Relaxed crystal structures

Cs2TiF6 (P-3m1), relaxed in r2SCAN:
{"group": "P-3m1", "cell": {"a": 6.204, "c": 4.986}, "sites": [["Cs", "2d", "1/3", "2/3", 0.3004], ["Ti", "1a", 0, 0, 0], ["F", "6i", 0.1447, 0.8553, 0.7888]]}

Cs2HfF6 (P-3m1), relaxed in PBE0:
{"group": "P-3m1", "cell": {"a": 6.47, "c": 5.09}, "sites": [["Cs", "2d", "1/3", "2/3", 0.3084], ["Hf", "1a", 0, 0, 0], ["F", "6i", 0.1493, 0.8507, 0.7821]]}

Cs2HfF6 (Fm-3m), relaxed in PBE0:
{"group": "Fm-3m", "cell": {"a": 9.409}, "sites": [["Cs", "8c", 0.25, 0.25, 0.25], ["Hf", "4a", 0, 0, 0], ["F", "24e", 0.2126, 0, 0]]}
